Relaxed structures from a DFT study of the 180° domain wall on (10-10) in wurtzite Al0.833Lu0.167N

They can include metastable forms and reference structures, such as a clean host or a free molecule. Learned potentials proposed many of the starting structures, and made any amorphous part.

The alloy with the wall at one place (Al90Lu18N108), relaxed in r2SCAN+rVV10:
216
Lattice="10.1107 0 -0.0113 0 9.619 -0.0049 -0.0287 1.5922 25.0293" pbc="T T T"
N 2.783 5.704 0.841
N 7.925 8.491 0.812
N 2.811 2.155 0.898
N 7.798 5.526 0.881
Al 9.739 5.528 0.945
Al 9.816 8.661 0.915
Al 4.702 2.232 1.009
Al 9.788 2.352 0.995
Al 4.689 5.625 0.966
N 2.718 8.703 1.025
Al 4.645 8.695 1.014
N 7.877 2.47 1.123
N 0.194 0.691 1.844
Al 2.145 0.694 1.824
Al 7.203 4.033 1.842
Al 2.149 7.11 1.834
Al 7.236 7.069 1.782
Lu 7.293 0.589 1.858
N 5.155 0.66 1.923
Lu 2.29 3.944 1.893
N 5.2 3.945 1.867
N 0.155 3.952 1.855
N 0.246 7.098 1.863
N 5.334 7.141 1.878
N 2.725 0.883 3.63
N 7.864 4.171 3.594
N 2.848 6.887 3.584
N 7.788 7.136 3.611
Al 4.62 0.746 3.724
Al 9.791 0.676 3.715
Al 9.742 3.987 3.663
Al 4.732 7.054 3.682
Al 9.711 7.115 3.662
Al 4.675 3.947 3.787
N 7.927 0.51 3.851
N 2.81 3.92 3.98
N 0.196 2.344 4.602
N 5.126 2.326 4.643
Lu 7.291 2.369 4.601
N 0.26 5.535 4.578
Al 7.249 5.616 4.581
Al 7.205 8.619 4.626
N 0.162 8.694 4.583
N 5.181 8.694 4.621
Al 2.135 2.341 4.676
Al 2.166 5.502 4.669
N 5.33 5.522 4.664
Lu 2.295 8.672 4.651
N 7.912 5.683 6.341
Al 9.807 5.555 6.382
N 7.858 8.511 6.379
Al 9.748 8.658 6.376
N 2.609 2.275 6.543
Al 4.547 2.316 6.454
N 8.055 2.405 6.534
Al 9.891 2.357 6.496
Al 4.634 5.53 6.465
N 2.746 5.562 6.485
Al 4.71 8.721 6.505
N 2.835 8.751 6.737
N 5.267 0.749 7.214
N 0.354 7.129 7.186
N 0.127 0.652 7.444
N 5.045 3.91 7.404
N 0.252 3.988 7.437
Al 2.186 3.963 7.42
Al 2.22 7.118 7.428
N 5.263 7.096 7.405
Al 7.184 7.088 7.358
Al 2.084 0.687 7.498
Lu 7.415 0.662 7.454
Lu 7.229 4.034 7.483
N 2.739 3.945 9.245
N 7.653 7.068 9.207
Lu 9.818 7.128 9.222
N 2.591 0.741 9.323
Lu 4.742 0.738 9.294
Al 9.811 3.926 9.313
Al 4.638 3.962 9.29
N 2.721 7.086 9.271
Al 4.7 7.067 9.275
Al 9.789 0.735 9.378
N 7.936 3.994 9.486
N 7.833 0.703 9.588
Al 2.129 2.391 10.15
N 0.242 2.332 10.189
Al 2.201 5.494 10.231
N 5.262 5.506 10.202
Al 7.211 8.614 10.229
Al 2.181 8.695 10.194
Al 7.289 2.424 10.278
N 5.397 2.53 10.271
N 0.326 5.401 10.302
Al 7.19 5.528 10.276
N 5.326 8.543 10.274
N 0.317 8.867 10.339
N 2.843 2.524 11.873
N 2.817 8.508 11.942
N 7.903 8.456 11.932
Al 4.713 2.415 12.032
Al 9.749 2.379 11.992
N 7.895 2.525 12.007
N 2.8 5.526 12.041
Al 4.683 5.517 12.05
Al 4.681 8.621 12.045
N 7.818 5.524 12.112
Al 9.751 5.498 12.053
Al 9.76 8.656 12.075
N 0.309 3.914 12.806
Al 7.198 3.936 12.931
Al 2.227 3.96 12.868
Al 2.183 7.059 12.923
N 5.257 7.08 12.935
Al 7.185 7.095 12.925
Lu 2.281 10.347 12.891
N 5.058 10.325 12.934
Lu 7.41 10.302 12.937
N 5.279 3.954 12.951
N 0.257 7.084 12.971
N 10.066 10.336 13.011
N 7.295 3.694 14.797
Al 5.306 3.847 14.841
N 2.454 3.88 14.778
N 2.301 7.127 14.848
Al 5.308 7.206 14.826
N 7.205 7.376 14.776
Lu 0.247 3.868 14.928
Al 0.346 7.163 14.899
Al 5.302 10.315 14.878
Al 0.244 10.286 14.955
N 7.187 10.341 15.049
N 2.164 10.355 15.015
Al 2.92 5.497 15.666
N 4.878 5.542 15.711
Al 2.811 8.747 15.747
Al 2.848 2.298 15.803
N 4.743 2.27 15.756
Lu 7.699 5.545 15.757
N 4.698 8.743 15.754
N 9.79 8.701 15.778
Al 7.87 8.797 15.775
N 9.697 2.098 15.937
Al 7.818 2.232 15.875
N 9.831 5.712 15.867
N 2.227 5.351 17.408
N 2.194 8.852 17.494
N 7.242 8.877 17.54
N 2.19 2.275 17.626
Al 5.33 2.276 17.573
Al 0.364 5.499 17.619
Al 5.3 5.476 17.598
Al 0.326 8.759 17.607
Al 5.359 8.775 17.568
Al 0.285 2.224 17.685
N 7.244 2.307 17.709
N 7.148 5.287 17.799
N 4.625 3.863 18.29
Al 2.758 3.885 18.424
N 9.843 3.892 18.496
N 4.959 7.158 18.501
Al 2.817 10.304 18.48
N 4.744 10.327 18.54
Al 7.862 10.335 18.537
Al 7.952 3.824 18.588
N 0.017 7.111 18.613
Lu 2.723 7.097 18.595
Lu 7.883 7.121 18.581
N 9.774 10.278 18.573
N 2.164 4.107 20.233
N 2.162 10.071 20.244
Lu 5.402 3.879 20.288
Al 0.244 3.948 20.37
Al 5.369 7.178 20.389
Al 0.276 10.207 20.379
Al 5.381 10.267 20.386
N 7.319 10.267 20.362
N 7.591 3.862 20.476
Al 0.33 7.132 20.521
N 7.258 7.11 20.594
N 2.164 7.15 20.686
N 4.607 5.654 21.119
Al 7.99 2.19 21.305
Lu 2.652 2.264 21.278
N 9.973 2.255 21.318
Al 2.752 5.543 21.316
N 4.775 8.728 21.331
N 4.804 2.133 21.385
Al 7.99 5.535 21.356
N 9.886 5.516 21.365
Al 2.851 8.71 21.365
Al 7.865 8.71 21.366
N 9.769 8.702 21.353
N 7.273 2.019 23.045
N 7.353 5.673 23.083
Al 5.368 2.123 23.187
Al 0.372 5.496 23.229
N 2.355 5.465 23.224
Lu 5.215 5.564 23.15
Al 0.326 8.711 23.17
N 7.28 8.69 23.155
N 2.219 8.773 23.163
Al 5.374 8.771 23.195
Al 0.327 2.277 23.254
N 2.19 2.249 23.366
Lu 7.746 3.86 24.045
Al 2.815 7.209 24.033
Al 7.917 7.154 24.021
Al 7.946 10.192 23.997
N 9.867 10.286 24.033
Al 2.851 3.804 24.103
N 9.943 3.899 24.107
N 9.877 7.116 24.06
N 4.722 7.328 24.142
Al 2.797 10.286 24.143
N 4.727 10.271 24.139
N 4.875 3.679 24.158

The alloy with the wall at one place (Al90Lu18N108), relaxed in r2SCAN+rVV10:
216
Lattice="10.1107 0 0 0 9.619 0 0.1004 1.5734 25.029" pbc="T T T"
N 7.863 8.522 0.849
N 2.725 2.365 0.937
Al 4.651 2.357 0.945
N 7.924 2.523 0.892
N 2.597 8.691 0.928
Lu 10.072 8.66 0.941
Al 9.83 2.404 0.968
Al 4.797 5.513 0.962
Al 4.618 8.711 0.958
N 2.9 5.539 1.103
Al 9.818 5.492 1.073
N 7.907 5.545 1.167
N 5.107 0.733 1.769
Lu 7.28 0.69 1.803
Al 2.198 0.764 1.826
N 5.364 3.909 1.837
Al 2.195 3.963 1.84
N 5.32 7.123 1.817
N 0.31 3.925 1.898
Al 7.286 3.969 1.888
Al 7.267 7.109 1.905
N 0.289 0.91 1.973
Al 2.266 7.051 1.981
N 0.404 6.895 2.077
N 2.788 0.524 3.571
Al 4.655 0.671 3.591
Al 4.699 3.993 3.634
N 2.829 4.088 3.573
Al 4.775 7.102 3.645
Al 9.806 3.943 3.744
N 7.914 4.039 3.666
N 7.907 7.101 3.741
N 7.996 0.569 3.811
Al 9.843 0.724 3.795
N 2.861 7.128 3.798
Al 9.816 7.059 3.805
N 5.483 8.733 4.284
N 4.981 2.34 4.578
Al 2.22 5.507 4.596
N 5.385 5.527 4.593
Al 7.303 5.536 4.612
Al 2.172 8.713 4.591
Al 7.363 8.664 4.603
N 0.137 2.342 4.726
Lu 2.353 2.321 4.686
Lu 7.244 2.312 4.738
N 0.302 5.498 4.726
N 0.266 8.692 4.686
N 2.905 5.245 6.338
Lu 4.912 8.739 6.328
Al 4.788 5.393 6.432
N 2.77 8.937 6.361
Al 4.701 2.401 6.519
N 7.865 5.47 6.46
Al 9.78 5.494 6.536
N 7.791 8.675 6.536
Al 9.841 2.33 6.604
Al 9.778 8.7 6.551
N 8.008 2.349 6.726
N 2.861 2.312 6.806
N 5.507 0.914 7.171
Al 2.216 0.716 7.439
Al 7.354 0.768 7.411
N 0.293 3.942 7.439
N 5.402 3.905 7.384
Al 7.321 3.912 7.442
Al 7.251 6.998 7.385
Lu 2.393 7.069 7.36
N 0.291 0.684 7.457
Al 2.216 3.906 7.451
N 5.233 6.922 7.453
N 0.168 7.098 7.46
N 7.302 6.874 9.239
Lu 5.157 0.749 9.277
N 7.362 0.853 9.252
Al 0.368 3.93 9.347
N 7.385 3.887 9.309
N 2.279 3.979 9.334
Al 5.453 3.951 9.336
Al 0.447 0.703 9.368
N 2.471 0.677 9.366
Al 5.399 6.96 9.356
Al 0.396 7.076 9.376
N 2.297 7.043 9.487
Al 7.985 2.335 10.16
N 9.906 2.304 10.19
Al 2.876 2.432 10.203
Al 7.962 5.406 10.179
N 4.787 5.454 10.247
Lu 7.914 8.697 10.179
N 10.074 8.719 10.237
N 4.758 2.538 10.34
Al 2.907 5.476 10.29
N 9.882 5.502 10.267
N 4.842 8.486 10.321
Al 2.911 8.604 10.277
N 2.196 2.5 11.917
N 7.258 5.282 11.913
N 7.415 2.311 11.991
Al 0.336 2.36 12.027
N 2.328 8.572 12.026
Al 5.485 2.353 12.076
Al 5.385 5.427 12.055
Al 0.447 5.489 12.086
N 2.359 5.488 12.129
Al 0.452 8.677 12.075
Al 5.413 8.702 12.136
N 7.287 8.866 12.206
Al 7.951 3.862 12.918
Al 2.907 3.881 12.952
N 4.83 3.877 13.031
N 9.857 3.924 12.957
Lu 7.908 7.001 12.98
Al 2.945 7.093 12.977
N 4.897 7.058 13.018
N 10.065 7.096 12.993
N 9.993 10.323 12.995
Lu 2.793 10.386 13.019
N 4.936 10.363 12.952
Al 7.974 10.417 12.969
N 7.321 0.947 14.713
N 2.224 3.653 14.697
N 7.415 3.917 14.745
Al 0.342 3.831 14.771
Al 5.485 3.883 14.819
Al 0.466 7.157 14.818
N 2.359 7.284 14.767
Al 5.444 10.398 14.788
Al 5.405 7.047 14.875
Al 0.401 10.317 14.9
N 7.27 6.907 14.966
N 2.27 10.314 15.101
N 4.819 2.319 15.743
N 9.868 2.279 15.736
Al 7.953 2.388 15.695
N 4.93 5.427 15.741
N 10.016 5.508 15.715
N 4.904 8.757 15.699
Lu 7.879 8.763 15.736
Al 2.917 2.279 15.796
Lu 2.8 5.437 15.759
Al 7.991 5.409 15.757
Al 2.961 8.744 15.798
N 10.048 8.696 15.803
N 7.263 2.445 17.442
Al 0.455 2.309 17.522
N 7.337 5.36 17.516
Al 5.451 5.452 17.549
Al 5.395 2.33 17.573
N 2.373 2.358 17.619
Al 0.41 5.485 17.593
Al 0.558 8.718 17.614
Al 5.315 8.737 17.588
N 2.458 8.705 17.65
N 7.167 8.74 17.697
N 2.276 5.45 17.843
N 9.81 3.875 18.275
N 4.799 7.062 18.328
Al 7.921 3.877 18.433
N 10.152 10.326 18.508
Al 2.919 10.361 18.544
Al 2.989 3.88 18.595
N 4.89 3.902 18.557
Al 2.891 7.08 18.561
Lu 7.99 7.06 18.612
N 10.16 7.118 18.553
N 4.854 10.362 18.569
Lu 7.969 10.428 18.593
Lu 0.315 3.911 20.336
N 7.472 3.876 20.348
N 2.471 3.832 20.388
Al 5.481 3.852 20.407
Al 0.488 7.146 20.433
Lu 5.279 7.128 20.447
Al 0.458 10.307 20.389
N 2.358 10.377 20.366
N 2.469 7.115 20.472
Al 5.418 10.376 20.46
N 7.296 10.349 20.601
N 7.416 7.121 20.671
N 9.939 8.722 21.246
Al 2.997 2.295 21.333
Al 2.954 5.381 21.323
Al 2.907 8.838 21.307
N 9.841 2.145 21.357
N 4.904 2.319 21.369
Al 7.944 2.278 21.421
N 4.826 5.293 21.428
Al 7.982 5.481 21.362
N 9.88 5.69 21.422
Al 7.997 8.775 21.369
N 4.759 8.936 21.453
N 2.261 8.93 23.037
Al 0.435 2.28 23.113
N 2.344 2.297 23.143
N 7.353 5.247 23.081
N 2.281 5.288 23.058
Al 0.404 8.758 23.074
N 7.345 8.914 23.096
Al 5.47 2.301 23.223
Al 5.486 5.372 23.183
Al 0.419 5.476 23.188
Al 5.477 8.828 23.191
N 7.378 2.309 23.258
N 9.921 10.322 23.848
Al 2.921 3.845 24.039
N 9.984 3.862 24.041
Lu 2.811 7.122 24.02
Al 8.035 10.332 24.019
Al 2.911 10.359 24.015
N 4.845 3.866 24.095
Al 8.057 3.865 24.058
N 5.145 7.094 24.062
Lu 7.845 7.095 24.074
N 10.189 7.134 24.148
N 4.825 10.344 24.109

The alloy with the wall at one place (Al90Lu18N108), relaxed in r2SCAN+rVV10:
216
Lattice="10.1107 0 0 0 9.619 0 0.1004 1.5734 25.029" pbc="T T T"
N 7.869 8.512 0.843
N 2.736 2.357 0.947
N 7.932 2.523 0.887
N 2.604 8.685 0.935
Lu 10.079 8.653 0.937
Al 4.658 2.348 0.962
Al 9.838 2.401 0.961
Al 4.804 5.509 0.981
Al 4.622 8.705 0.971
N 2.909 5.532 1.117
Al 9.824 5.488 1.067
N 7.911 5.543 1.162
N 5.113 0.723 1.794
Lu 7.287 0.684 1.788
Al 2.205 0.757 1.836
N 5.325 7.122 1.839
N 0.322 3.921 1.888
N 5.368 3.899 1.86
Al 2.207 3.955 1.852
Al 7.291 3.969 1.882
Al 7.273 7.104 1.908
N 0.296 0.906 1.963
Al 2.27 7.045 1.989
N 0.408 6.888 2.072
N 2.791 0.516 3.584
Al 4.658 0.652 3.621
N 2.839 4.074 3.59
Al 9.813 3.942 3.723
Al 4.706 3.981 3.665
N 7.925 4.049 3.651
Al 4.773 7.098 3.672
N 7.906 7.099 3.742
N 7.995 0.548 3.793
Al 9.844 0.713 3.777
N 2.862 7.12 3.804
Al 9.817 7.053 3.797
N 5.461 8.723 4.348
N 4.994 2.315 4.627
Al 2.236 5.501 4.61
N 5.384 5.52 4.617
Al 7.302 5.532 4.614
Al 2.185 8.703 4.61
Al 7.345 8.657 4.608
N 0.134 2.34 4.7
Lu 2.356 2.307 4.705
Lu 7.254 2.312 4.697
N 0.313 5.487 4.713
N 0.273 8.687 4.665
N 2.915 5.266 6.361
N 7.857 5.451 6.445
Lu 4.935 8.731 6.417
N 2.768 8.92 6.395
Al 4.807 5.407 6.468
Al 9.769 5.466 6.5
N 7.765 8.682 6.525
Al 9.737 8.705 6.493
Al 9.818 2.342 6.557
Al 4.721 2.365 6.571
N 7.971 2.366 6.679
N 2.859 2.279 6.819
N 0.223 0.686 7.403
Al 7.385 0.781 7.442
N 5.53 0.901 7.352
N 5.39 3.904 7.443
Al 7.3 6.986 7.423
N 0.122 7.098 7.399
Lu 2.281 7.066 7.372
Al 2.125 0.703 7.47
N 0.324 3.929 7.455
Al 2.24 3.894 7.481
Al 7.3 3.913 7.462
N 5.342 6.902 7.533
N 7.946 0.88 9.214
N 7.914 3.913 9.232
N 7.929 6.864 9.182
N 2.542 0.658 9.328
Lu 4.731 0.737 9.324
Al 9.861 0.748 9.265
Al 9.812 3.92 9.271
N 2.841 3.951 9.275
Al 4.768 3.957 9.286
Al 9.799 7.015 9.251
Al 4.76 7.011 9.365
N 2.844 7.073 9.43
Al 2.162 2.371 10.149
Al 7.268 5.399 10.145
N 0.266 2.339 10.205
Al 7.348 2.391 10.167
N 0.352 5.485 10.175
Al 2.251 5.484 10.248
Al 2.118 8.643 10.211
N 0.148 8.676 10.204
Lu 7.477 8.694 10.206
N 5.462 2.505 10.267
N 5.344 5.471 10.272
N 5.335 8.535 10.291
N 2.91 2.53 11.847
N 7.978 5.271 11.862
N 2.805 8.534 11.936
N 7.878 2.304 11.997
Al 4.782 2.452 12.003
Al 9.837 5.434 11.973
Al 4.702 8.584 12.05
Al 9.789 2.282 12.053
N 2.79 5.487 12.097
Al 4.714 5.483 12.103
Al 9.855 8.79 12.132
N 7.993 8.934 12.265
Al 7.187 0.831 12.906
N 0.26 3.882 12.891
Al 2.178 3.888 12.868
Al 7.326 3.863 12.878
Lu 7.431 7.015 12.941
N 0.184 7.079 12.92
Al 2.187 7.088 12.891
N 5.134 10.337 12.875
N 5.39 3.93 12.975
N 5.225 7.068 13.019
N 0.318 10.366 12.995
Lu 2.536 10.369 12.984
N 7.194 0.999 14.733
N 2.232 3.658 14.732
Al 0.33 3.827 14.798
N 7.481 3.944 14.774
Al 0.393 7.155 14.845
N 2.29 7.303 14.754
Al 5.337 10.407 14.838
Al 5.53 3.901 14.862
Al 5.416 7.073 14.916
Al 0.462 10.331 14.911
N 7.321 6.943 15.02
N 2.347 10.329 15.133
N 9.867 2.262 15.739
Al 7.954 2.393 15.685
N 4.944 5.446 15.742
Lu 2.812 5.461 15.717
N 10.008 5.509 15.724
N 4.871 8.751 15.713
Lu 7.899 8.835 15.689
Al 2.928 2.306 15.817
N 4.809 2.362 15.762
Al 8.022 5.429 15.772
Al 2.943 8.73 15.801
N 10.056 8.725 15.803
N 7.271 2.454 17.442
Al 0.459 2.308 17.532
N 7.34 5.364 17.526
Al 5.405 2.342 17.587
N 2.371 2.362 17.636
Al 0.426 5.487 17.595
Al 5.457 5.459 17.559
Al 0.559 8.722 17.621
Al 5.325 8.747 17.591
N 2.455 8.7 17.657
N 7.177 8.766 17.657
N 2.294 5.455 17.819
N 9.82 3.879 18.275
N 4.812 7.073 18.333
Al 7.929 3.884 18.436
N 10.163 7.116 18.55
N 10.154 10.326 18.514
Al 2.921 10.362 18.545
Al 2.993 3.888 18.594
N 4.894 3.911 18.566
Al 2.9 7.08 18.559
Lu 7.989 7.082 18.587
N 4.859 10.368 18.571
Lu 7.971 10.436 18.59
Lu 0.32 3.909 20.338
N 2.477 3.837 20.391
Al 5.489 3.854 20.414
N 7.48 3.874 20.35
Al 0.491 7.145 20.429
Al 0.464 10.306 20.392
N 2.365 10.376 20.37
N 2.475 7.112 20.471
Lu 5.289 7.127 20.452
Al 5.423 10.376 20.465
N 7.301 10.348 20.6
N 7.428 7.123 20.655
N 9.947 8.72 21.246
Al 3.003 2.297 21.334
Al 2.961 5.383 21.329
Al 2.913 8.836 21.309
N 9.848 2.143 21.359
N 4.91 2.319 21.374
Al 7.951 2.276 21.421
N 4.834 5.294 21.437
Al 7.99 5.484 21.355
N 9.889 5.69 21.422
Al 8.005 8.774 21.364
N 4.766 8.934 21.458
N 2.271 8.926 23.042
Al 0.443 2.278 23.113
N 2.353 2.296 23.148
N 7.36 5.248 23.076
N 2.292 5.288 23.066
Al 0.413 8.755 23.073
N 7.35 8.911 23.09
Al 5.478 2.299 23.229
Al 5.494 5.37 23.193
Al 0.429 5.476 23.187
Al 5.484 8.826 23.198
N 7.385 2.307 23.259
N 9.929 10.32 23.846
Al 2.931 3.843 24.048
N 9.992 3.862 24.037
Lu 2.82 7.121 24.032
Al 8.043 10.328 24.015
Al 2.92 10.357 24.021
N 4.857 3.863 24.108
Al 8.065 3.866 24.053
N 5.154 7.093 24.076
Lu 7.853 7.095 24.071
N 10.197 7.133 24.146
N 4.834 10.342 24.119

The alloy with the wall at one place (Al90Lu18N108), relaxed in r2SCAN+rVV10:
216
Lattice="10.1107 0 0 0 9.619 0 0.1004 1.5734 25.029" pbc="T T T"
N 7.859 8.515 0.845
N 2.727 2.359 0.946
N 7.923 2.524 0.892
N 2.596 8.687 0.935
Lu 10.069 8.656 0.938
Al 4.649 2.35 0.957
Al 9.83 2.403 0.964
Al 4.794 5.51 0.978
Al 4.614 8.706 0.969
N 2.899 5.534 1.114
Al 9.816 5.49 1.068
N 7.903 5.544 1.164
N 5.105 0.725 1.79
Lu 7.279 0.686 1.792
Al 2.198 0.759 1.835
N 5.318 7.123 1.836
N 0.314 3.924 1.888
N 5.361 3.901 1.856
Al 2.2 3.957 1.851
Al 7.284 3.97 1.885
Al 7.265 7.106 1.908
N 0.29 0.908 1.963
Al 2.263 7.047 1.988
N 0.401 6.891 2.071
N 2.787 0.52 3.582
Al 4.654 0.656 3.617
N 2.836 4.077 3.588
Al 9.809 3.945 3.724
Al 4.703 3.984 3.662
N 7.92 4.05 3.653
Al 4.77 7.1 3.669
N 7.903 7.101 3.741
N 7.993 0.552 3.796
Al 9.841 0.717 3.779
N 2.859 7.123 3.801
Al 9.814 7.055 3.796
N 5.46 8.726 4.341
N 4.992 2.319 4.621
Al 2.234 5.505 4.609
N 5.383 5.523 4.614
Al 7.301 5.535 4.615
Al 2.183 8.706 4.608
Al 7.345 8.66 4.608
N 0.133 2.344 4.7
Lu 2.355 2.311 4.703
Lu 7.252 2.315 4.703
N 0.311 5.49 4.711
N 0.271 8.69 4.664
N 2.917 5.271 6.359
N 7.859 5.455 6.445
Lu 4.937 8.735 6.41
N 2.77 8.924 6.39
Al 4.809 5.412 6.465
Al 9.771 5.471 6.499
N 7.768 8.684 6.524
Al 9.738 8.707 6.493
Al 9.821 2.347 6.559
Al 4.724 2.371 6.564
N 7.976 2.373 6.683
N 2.863 2.284 6.816
N 5.541 0.908 7.337
N 0.223 0.69 7.401
Al 7.395 0.785 7.444
N 5.395 3.908 7.439
Al 7.302 6.99 7.423
N 0.127 7.1 7.399
Lu 2.286 7.072 7.373
Al 2.123 0.707 7.462
N 0.329 3.935 7.455
Al 2.246 3.9 7.479
Al 7.306 3.919 7.467
N 5.344 6.908 7.528
N 7.958 0.882 9.217
N 7.922 3.918 9.239
N 7.934 6.869 9.18
N 2.537 0.661 9.314
Lu 4.726 0.748 9.299
Al 9.87 0.75 9.268
Al 9.819 3.929 9.271
N 2.851 3.959 9.271
Al 4.78 3.96 9.283
Al 9.804 7.017 9.252
Al 4.765 7.021 9.36
N 2.851 7.079 9.431
Al 2.178 2.376 10.14
N 0.279 2.352 10.201
Al 7.353 2.391 10.17
Al 7.293 5.407 10.158
N 0.357 5.489 10.185
Al 2.256 5.49 10.248
N 0.157 8.671 10.201
Al 2.128 8.651 10.21
Lu 7.469 8.693 10.206
N 5.469 2.499 10.259
N 5.365 5.478 10.256
N 5.327 8.557 10.276
N 2.935 2.505 11.834
N 8.004 5.295 11.887
N 2.809 8.575 11.94
N 7.883 2.313 11.995
Al 9.792 2.316 12.031
Al 4.819 2.418 12.004
Al 9.879 5.445 12.003
Al 4.713 8.638 12.039
N 2.801 5.494 12.085
Al 4.72 5.485 12.059
Al 9.852 8.746 12.117
N 7.986 8.871 12.263
Al 2.231 3.886 12.889
Al 7.34 3.866 12.908
Al 2.215 7.103 12.924
N 5.253 10.343 12.939
N 0.253 10.364 12.947
Al 7.276 0.815 12.966
N 0.319 3.879 12.959
N 5.429 3.939 12.953
Lu 7.364 6.995 12.994
N 0.266 7.081 12.961
N 5.207 7.08 12.976
Lu 2.398 10.388 12.975
N 2.918 3.639 14.619
N 7.956 0.979 14.708
Al 4.789 3.813 14.713
N 7.892 3.923 14.75
N 2.814 7.321 14.705
Al 9.834 3.911 14.813
Al 4.705 7.189 14.778
Al 9.835 10.413 14.771
Al 9.91 7.032 14.856
Al 4.768 10.326 14.86
N 8.042 6.856 14.985
N 2.907 10.312 15.066
Al 7.266 2.4 15.648
N 5.154 5.477 15.642
N 0.36 2.318 15.671
Al 2.288 2.28 15.728
N 5.35 2.304 15.672
Al 7.224 5.391 15.704
N 0.359 5.464 15.708
Lu 2.562 5.451 15.724
N 0.223 8.745 15.722
N 5.292 8.723 15.676
Al 2.245 8.752 15.745
Lu 7.489 8.756 15.705
N 7.283 2.422 17.509
N 7.197 5.327 17.545
Al 0.439 2.321 17.562
N 2.368 2.349 17.638
Al 5.395 2.316 17.6
Al 5.328 5.45 17.585
Al 0.45 5.474 17.595
N 2.378 8.71 17.65
Al 5.304 8.715 17.589
Al 0.481 8.727 17.662
N 7.182 8.696 17.767
N 2.323 5.442 17.875
N 9.789 3.898 18.265
N 4.739 7.076 18.326
Al 7.907 3.879 18.425
N 10.152 7.098 18.549
N 10.122 10.342 18.526
Al 2.908 10.351 18.519
Al 2.972 3.857 18.61
N 4.854 3.874 18.565
Lu 7.986 6.991 18.593
Al 2.85 7.097 18.563
N 4.839 10.339 18.554
Lu 7.959 10.404 18.62
Lu 0.293 3.915 20.338
N 2.447 3.827 20.404
Al 5.474 3.848 20.413
N 7.465 3.879 20.351
Al 0.472 7.145 20.44
Lu 5.274 7.13 20.437
Al 0.451 10.311 20.402
N 2.351 10.372 20.359
N 2.445 7.119 20.479
Al 5.404 10.37 20.465
N 7.276 10.35 20.622
N 7.412 7.115 20.66
N 9.927 8.723 21.246
Al 2.982 2.29 21.336
Al 2.94 5.382 21.324
Al 2.894 8.835 21.309
N 9.832 2.148 21.363
N 4.891 2.316 21.37
Al 7.933 2.279 21.427
N 4.816 5.297 21.425
Al 7.97 5.48 21.366
N 9.87 5.69 21.429
Al 7.983 8.768 21.366
N 4.749 8.927 21.456
N 2.255 8.929 23.042
Al 0.429 2.28 23.117
N 7.341 5.245 23.083
N 2.28 5.289 23.066
Al 0.397 8.756 23.074
N 7.336 8.907 23.096
N 2.339 2.294 23.151
Al 5.463 2.297 23.227
Al 5.475 5.371 23.187
Al 0.417 5.475 23.191
Al 5.47 8.822 23.196
N 7.37 2.308 23.264
N 9.914 10.321 23.846
Al 2.917 3.843 24.046
N 9.978 3.863 24.04
Lu 2.807 7.122 24.03
Al 8.028 10.327 24.017
Al 2.908 10.357 24.023
N 4.841 3.862 24.102
Al 8.051 3.865 24.059
N 5.139 7.091 24.073
Lu 7.84 7.092 24.074
N 10.185 7.134 24.146
N 4.821 10.34 24.116
